Relaxed structures: Pcca BiGaO3(001) on F-43m AlAs(110)

3 cells of BiGaO3(001) on 4 of AlAs(110), with [100] along [001]; the film is strained by +4.7% and +3.9% in the plane and −5.0% along its normal. The learned potential PET-MAD placed the film on the substrate, for up to three pairs of terminations. DFT then relaxed up to 6 Å on each side of the interface, with the rest of the substrate held and the rest of the film rigid, and the same atoms of each slab alone.

The interface (36 Al, 36 As, 24 Bi, 24 Ga and 72 O atoms), relaxed in r2SCAN+rVV10:
192
Lattice="0 5.6672 0 -16.0292 0 0 0 0 50.4" pbc="T T F"
As -14.03 4.08 7.026
As -10.022 4.08 7.026
As -6.015 4.08 7.026
As -2.008 4.08 7.026
Al -12.025 5.238 7.706
Al -8.018 5.238 7.706
Al -4.011 5.238 7.706
Al -0.003 5.238 7.706
Al -14.025 2.849 9.148
Al -10.018 2.849 9.148
Al -6.01 2.849 9.148
Al -2.003 2.849 9.148
As -12.023 1.425 9.261
As -8.015 1.425 9.261
As -4.008 1.425 9.261
As -0.001 1.425 9.261
As -14.025 4.222 11.225
As -10.017 4.222 11.225
As -6.01 4.222 11.225
As -2.003 4.222 11.225
Al -12.02 5.653 11.264
Al -8.013 5.653 11.264
Al -4.006 5.653 11.264
Al 0.002 5.653 11.264
As -12.022 1.417 13.247
As -8.015 1.417 13.247
As -4.007 1.417 13.247
As 0 1.417 13.247
Al -14.026 2.834 13.247
Al -10.018 2.834 13.247
Al -6.011 2.834 13.247
Al -2.004 2.834 13.247
Al -12.022 0 15.251
Al -8.015 0 15.251
Al -4.007 0 15.251
Al 0 0 15.251
As -14.026 4.25 15.251
As -10.018 4.25 15.251
As -6.011 4.25 15.251
As -2.004 4.25 15.251
As -12.022 1.417 17.255
As -8.015 1.417 17.255
As -4.007 1.417 17.255
As 0 1.417 17.255
Al -14.026 2.834 17.255
Al -10.018 2.834 17.255
Al -6.011 2.834 17.255
Al -2.004 2.834 17.255
As -14.027 4.254 19.229
Al -12.002 5.625 19.216
Al -0.037 5.646 19.228
Al -4.029 0.044 19.286
As -9.999 4.228 19.273
As -6.003 4.234 19.302
As -2.038 4.262 19.256
Al -7.984 5.665 19.26
Al -14.047 2.742 21.145
As -0.059 1.453 21.175
As -12.011 1.358 21.252
As -7.98 1.383 21.279
As -4.006 1.503 21.276
Al -9.979 2.758 21.253
Al -2.012 2.958 21.338
Al -6.023 2.91 21.411
Al -11.928 5.191 22.836
As -14.09 4.165 23.115
Al -4.026 0.028 23.217
Al -15.931 0.124 23.177
Al -8.192 5.535 23.209
As -10.038 3.885 23.413
As -1.94 4.346 23.374
As -6.064 4.26 23.484
O -8.803 0.845 24.566
O -15.348 1.09 24.566
O -4.075 1.045 24.678
Bi -13.632 2.601 25.394
Bi -7.698 2.476 25.75
Bi -2.56 2.495 25.75
Ga -9.884 0.086 25.869
O -11.698 0.103 26.026
Ga -4.773 0.122 26.117
Ga -15.58 0.172 26.17
O -14.424 4.401 26.427
O -1.333 0.281 26.453
O -6.532 0.447 26.495
O -8.935 4.317 26.576
O -3.764 4.295 26.594
O -9.231 1.465 27.126
O -14.74 1.568 27.131
O -3.929 1.418 27.316
O -11.972 3.143 27.622
O -1.347 3.196 27.723
O -6.644 3.201 27.763
Bi -12.703 5.123 27.774
Bi -7.641 5.125 28.087
Bi -2.338 5.102 28.111
Ga -10.418 2.372 28.263
Ga -15.83 2.393 28.394
Ga -5.112 2.356 28.402
O -11.021 0.796 29.19
O -0.4 0.845 29.307
O -5.753 0.873 29.376
O -14.941 3.664 29.386
O -9.603 3.653 29.357
O -4.249 3.664 29.398
Ga -15.692 5.114 30.316
Ga -10.349 5.114 30.316
Ga -5.005 5.114 30.316
Bi -13.02 2.279 30.625
Bi -7.677 2.279 30.625
Bi -2.334 2.279 30.625
O -14.234 0.306 31.124
O -8.891 0.306 31.124
O -3.547 0.306 31.124
O -11.806 4.253 31.124
O -6.463 4.253 31.124
O -1.12 4.253 31.124
O -11.805 1.423 32.225
O -6.462 1.423 32.225
O -1.119 1.423 32.225
O -14.229 3.14 32.229
O -8.886 3.14 32.229
O -3.543 3.14 32.229
Bi -13.017 5.112 32.724
Bi -7.673 5.112 32.724
Bi -2.331 5.112 32.724
Ga -15.692 2.285 33.033
Ga -10.349 2.285 33.033
Ga -5.006 2.285 33.033
O -14.95 0.871 34.026
O -9.607 0.871 34.026
O -4.264 0.871 34.026
O -11.094 3.704 34.017
O -5.751 3.704 34.017
O -0.408 3.704 34.017
Ga -15.694 5.118 35.008
Ga -10.351 5.118 35.008
Ga -5.008 5.118 35.008
Bi -13.025 2.278 35.32
Bi -7.682 2.278 35.32
Bi -2.339 2.278 35.32
O -11.811 0.307 35.815
O -6.468 0.307 35.815
O -1.125 0.307 35.815
O -14.238 4.255 35.814
O -8.894 4.255 35.814
O -3.551 4.255 35.814
O -14.238 1.421 36.919
O -8.895 1.421 36.919
O -3.551 1.421 36.919
O -11.812 3.139 36.921
O -6.469 3.139 36.921
O -1.125 3.139 36.921
Bi -13.025 5.115 37.414
Bi -7.682 5.115 37.414
Bi -2.339 5.115 37.414
Ga -15.695 2.28 37.728
Ga -10.352 2.28 37.728
Ga -5.009 2.28 37.728
O -11.113 0.852 38.691
O -5.77 0.852 38.691
O -0.427 0.852 38.691
O -14.958 3.687 38.726
O -9.615 3.687 38.726
O -4.272 3.687 38.726
Ga -15.579 5.2 39.663
Ga -10.236 5.2 39.663
Ga -4.893 5.2 39.663
Bi -13.039 2.189 40.071
Bi -7.696 2.189 40.071
Bi -2.353 2.189 40.071
O -14.016 0.282 40.328
O -8.673 0.282 40.328
O -3.33 0.282 40.328
O -11.481 4.291 40.753
O -6.138 4.291 40.753
O -0.795 4.291 40.753
O -11.58 1.501 41.561
O -6.237 1.501 41.561
O -0.894 1.501 41.561
O -14.104 3.158 41.738
O -8.761 3.158 41.738
O -3.418 3.158 41.738
Ga -15.915 3.005 42.024
Ga -10.572 3.005 42.024
Ga -5.229 3.005 42.024
Bi -12.732 5.122 42.36
Bi -7.389 5.122 42.36
Bi -2.046 5.122 42.36
O -11.297 3.98 43.369
O -5.954 3.98 43.369
O -0.611 3.98 43.369

The strained slab of Pcca BiGaO3(001) alone (24 Bi, 24 Ga and 72 O atoms), relaxed in r2SCAN+rVV10:
120
Lattice="0 5.6672 0 -16.0292 0 0 0 0 32" pbc="T T F"
O -14.788 1.162 6.671
O -9.445 1.163 6.671
O -4.102 1.163 6.671
Bi -13.324 2.272 7.668
Bi -7.981 2.272 7.668
Bi -2.638 2.272 7.668
Ga -15.496 0.175 8.014
Ga -10.153 0.175 8.014
Ga -4.81 0.176 8.013
O -11.97 0.33 8.293
O -6.627 0.33 8.292
O -1.284 0.33 8.293
O -14.49 4.334 8.464
O -9.147 4.334 8.464
O -3.804 4.335 8.464
O -14.581 1.452 9.282
O -9.238 1.452 9.282
O -3.895 1.452 9.282
O -12.045 3.117 9.689
O -6.702 3.117 9.689
O -1.359 3.117 9.689
Bi -13.033 5.014 9.957
Bi -7.69 5.014 9.957
Bi -2.347 5.014 9.957
Ga -15.831 2.365 10.362
Ga -10.488 2.365 10.362
Ga -5.144 2.365 10.362
O -11.106 0.848 11.291
O -5.763 0.848 11.291
O -0.42 0.848 11.291
O -14.956 3.689 11.328
O -9.613 3.689 11.328
O -4.27 3.689 11.328
Ga -15.717 5.112 12.295
Ga -10.374 5.112 12.295
Ga -5.031 5.112 12.295
Bi -13.046 2.278 12.604
Bi -7.703 2.278 12.604
Bi -2.36 2.278 12.604
O -14.259 0.305 13.102
O -8.916 0.305 13.102
O -3.573 0.305 13.102
O -11.832 4.252 13.102
O -6.489 4.252 13.102
O -1.146 4.252 13.102
O -11.831 1.421 14.204
O -6.488 1.421 14.204
O -1.145 1.421 14.204
O -14.255 3.139 14.208
O -8.912 3.139 14.208
O -3.569 3.139 14.208
Bi -13.043 5.11 14.702
Bi -7.699 5.11 14.702
Bi -2.356 5.11 14.702
Ga -15.718 2.283 15.012
Ga -10.375 2.283 15.012
Ga -5.032 2.283 15.012
O -14.976 0.87 16.004
O -9.633 0.87 16.004
O -4.29 0.87 16.004
O -11.12 3.702 15.995
O -5.777 3.702 15.995
O -0.434 3.702 15.995
Ga -15.72 5.117 16.986
Ga -10.376 5.117 16.986
Ga -5.033 5.117 16.986
Bi -13.051 2.276 17.299
Bi -7.708 2.276 17.299
Bi -2.365 2.276 17.299
O -11.837 0.305 17.794
O -6.494 0.305 17.794
O -1.15 0.305 17.794
O -14.263 4.253 17.793
O -8.92 4.253 17.793
O -3.577 4.253 17.793
O -14.264 1.419 18.898
O -8.921 1.419 18.898
O -3.577 1.419 18.898
O -11.838 3.137 18.899
O -6.495 3.137 18.899
O -1.151 3.137 18.899
Bi -13.051 5.113 19.393
Bi -7.708 5.113 19.393
Bi -2.365 5.113 19.393
Ga -15.721 2.279 19.706
Ga -10.378 2.279 19.706
Ga -5.035 2.279 19.706
O -11.139 0.85 20.669
O -5.796 0.85 20.669
O -0.453 0.85 20.669
O -14.984 3.686 20.705
O -9.641 3.686 20.705
O -4.298 3.686 20.705
Ga -15.605 5.199 21.641
Ga -10.262 5.199 21.641
Ga -4.919 5.199 21.641
Bi -13.065 2.188 22.05
Bi -7.722 2.188 22.05
Bi -2.379 2.188 22.05
O -14.042 0.281 22.306
O -8.699 0.281 22.306
O -3.356 0.281 22.306
O -11.507 4.29 22.732
O -6.164 4.29 22.732
O -0.821 4.29 22.732
O -11.606 1.499 23.539
O -6.263 1.499 23.539
O -0.92 1.499 23.539
O -14.13 3.157 23.717
O -8.787 3.157 23.717
O -3.444 3.157 23.717
Ga -15.941 3.003 24.003
Ga -10.598 3.003 24.003
Ga -5.255 3.003 24.003
Bi -12.758 5.121 24.338
Bi -7.415 5.121 24.338
Bi -2.071 5.121 24.338
O -11.323 3.979 25.347
O -5.98 3.979 25.347
O -0.637 3.979 25.347
